Relaxed structures: SrAl2Po4

In SrAl2Po4, a fraction x of the Sr atoms was replaced by Ca. Every composition used one cell of 14 atoms with 2 of these sites, and the atoms and the lattice relaxed.

SrAl2Po4 (I422), relaxed in HSE06 (VASP):
{"group": "I422", "cell": {"a": 8.57, "c": 6.867}, "sites": [["Al", "4c", 0, 0.5, 0], ["Po", "8j", 0.1751, 0.3249, 0.75], ["Sr", "2a", 0, 0, 0]]}

SrAl2Po4 (I422), relaxed in PBEsol (VASP):
{"group": "I422", "cell": {"a": 8.405, "c": 6.824}, "sites": [["Al", "4c", 0, 0.5, 0], ["Po", "8j", 0.1804, 0.3196, 0.75], ["Sr", "2a", 0, 0, 0]]}

SrAl2Po4 (I422), relaxed in r2SCAN+rVV10 (VASP):
{"group": "I422", "cell": {"a": 8.525, "c": 6.876}, "sites": [["Al", "4c", 0, 0.5, 0], ["Po", "8j", 0.1769, 0.3231, 0.75], ["Sr", "2a", 0, 0, 0]]}

SrCaAl4Po8 (P422), relaxed in PBEsol (VASP):
{"group": "P422", "cell": {"a": 8.296, "c": 6.823}, "sites": [["Al", "2e", 0, 0.5, 0], ["Al", "2f", 0, 0.5, 0.5], ["Ca", "1a", 0, 0, 0], ["Po", "8p", 0.1793, 0.3136, 0.7515], ["Sr", "1d", 0.5, 0.5, 0.5]]}

SrCaAl4Po8 (P422), relaxed in r2SCAN (VASP):
{"group": "P422", "cell": {"a": 8.5, "c": 6.888}, "sites": [["Al", "2e", 0, 0.5, 0], ["Al", "2f", 0, 0.5, 0.5], ["Ca", "1a", 0, 0, 0], ["Po", "8p", 0.1733, 0.32, 0.7512], ["Sr", "1d", 0.5, 0.5, 0.5]]}

SrCaAl4Po8 (P422), relaxed in r2SCAN+rVV10 (VASP):
{"group": "P422", "cell": {"a": 8.421, "c": 6.872}, "sites": [["Al", "2e", 0, 0.5, 0], ["Al", "2f", 0, 0.5, 0.5], ["Ca", "1a", 0, 0, 0], ["Po", "8p", 0.1756, 0.3174, 0.7513], ["Sr", "1d", 0.5, 0.5, 0.5]]}

CaAl2Po4 (I422), relaxed in HSE06 (VASP):
{"group": "I422", "cell": {"a": 8.354, "c": 6.86}, "sites": [["Al", "4c", 0, 0.5, 0], ["Ca", "2a", 0, 0, 0], ["Po", "8j", 0.1797, 0.3203, 0.75]]}

CaAl2Po4 (I422), relaxed in PBEsol (VASP):
{"group": "I422", "cell": {"a": 8.194, "c": 6.824}, "sites": [["Al", "4c", 0, 0.5, 0], ["Ca", "2a", 0, 0, 0], ["Po", "8j", 0.1851, 0.3149, 0.75]]}
